Relaxed crystal structures

Li4Cu3NiO7F (R3m), relaxed in r2SCAN+U:
{"group": "R3m", "cell": {"a": 5.879, "c": 13.895}, "sites": [["Li", "3a", 0, 0, 0], ["Li", "9b", 0.5015, 0.4985, 0.5047], ["Ni", "3a", 0, 0, 0.5058], ["Cu", "9b", 0.5063, 0.4937, 0.01], ["F", "3a", 0, 0, 0.2367], ["O", "3a", 0, 0, 0.7732], ["O", "9b", 0.1484, 0.8516, 0.5899], ["O", "9b", 0.8521, 0.1479, 0.4225]]}

Li3Cu3MgNiO8 (R-3m), relaxed in r2SCAN+U:
{"group": "R-3m", "cell": {"a": 5.812, "c": 14.359}, "sites": [["Mg", "3a", 0, 0, 0], ["Li", "9d", 0.5, 0, 0.5], ["Ni", "3b", 0, 0, 0.5], ["Cu", "9e", 0.5, 0, 0], ["O", "6c", 0, 0, 0.257], ["O", "18h", 0.1621, 0.8379, 0.5884]]}

LiCuO2 (I41/a), relaxed in r2SCAN+U:
{"group": "I4_1/a", "origin": 2, "cell": {"a": 6.171, "c": 7.679}, "sites": [["Cu", "8c", 0, 0, 0], ["Li", "8d", 0, 0, 0.5], ["O", "16f", 0.0629, 0.9874, 0.7655]]}
